Relaxed structures: V(110) on ZrO2(111) (baddeleyite structure)

The metal film is strained to fit the substrate, and the learned potential PET-MAD placed it. DFT then relaxed the substrate's upper half and the film's two nearest planes, with the rest of the film rigid.

The substrate's slab alone (24 O and 12 Zr atoms), relaxed in r2SCAN+rVV10:
36
Lattice="7.3281 0 0 -3.1438 6.7435 0 0 0 26.8768" pbc="T T F"
O 3.321 3.567 5.5
O -1.075 2.902 5.769
O 1.007 5.459 5.839
O -2.502 6.27 6.024
Zr 2.987 5.273 6.437
Zr -0.751 4.881 6.503
Zr 4.346 2.312 6.693
Zr 0.361 1.599 6.773
O 5.783 0.697 7.093
O 2.431 1.574 7.156
O 4.626 4.117 7.619
O 0.308 3.471 7.751
O -0.534 5.826 8.326
O 2.45 5.175 8.499
O 0.43 0.945 8.73
O 4.364 1.859 8.908
Zr 2.452 0.881 9.282
Zr 5.877 0.402 9.359
Zr 0.571 4.445 9.516
Zr 3.999 3.961 9.652
O 2.143 2.976 9.977
O -1.299 3.893 10.163
O 0.857 6.41 10.381
O 3.842 5.771 10.563
O 6.141 1.373 11.14
O 1.826 0.728 11.265
O 4.034 3.286 11.754
O 0.686 4.139 11.779
Zr -1.218 3.243 12.121
Zr 2.118 2.526 12.192
Zr 0.332 6.31 12.443
Zr 4.063 6.711 12.382
O -1.498 5.314 12.862
O 2.309 6.122 13.049
O 0.211 1.943 13.122
O 3.146 1.273 13.381

The strained film alone (32 V atoms), relaxed in r2SCAN+rVV10:
32
Lattice="7.3281 0 0 -3.1438 6.7435 0 0 0 26.8768" pbc="T T F"
V 6.194 0.282 15.546
V 1.221 1.125 15.546
V 3.576 1.968 15.546
V 5.931 2.811 15.546
V 0.958 3.654 15.546
V 3.313 4.497 15.546
V -1.66 5.34 15.546
V 0.695 6.183 15.546
V 2.531 0.281 17.583
V 4.886 1.124 17.583
V -0.087 1.967 17.583
V 2.268 2.81 17.583
V 4.623 3.653 17.583
V -0.35 4.496 17.583
V 2.005 5.339 17.583
V 4.36 6.181 17.583
V 6.195 0.28 19.731
V 1.222 1.122 19.731
V 3.577 1.965 19.731
V 5.932 2.808 19.731
V 0.959 3.651 19.731
V 3.314 4.494 19.731
V -1.659 5.337 19.731
V 0.696 6.18 19.731
V 2.531 0.28 21.835
V 4.886 1.123 21.835
V -0.087 1.965 21.835
V 2.268 2.808 21.835
V 4.623 3.651 21.835
V -0.35 4.494 21.835
V 2.005 5.337 21.835
V 4.36 6.18 21.835
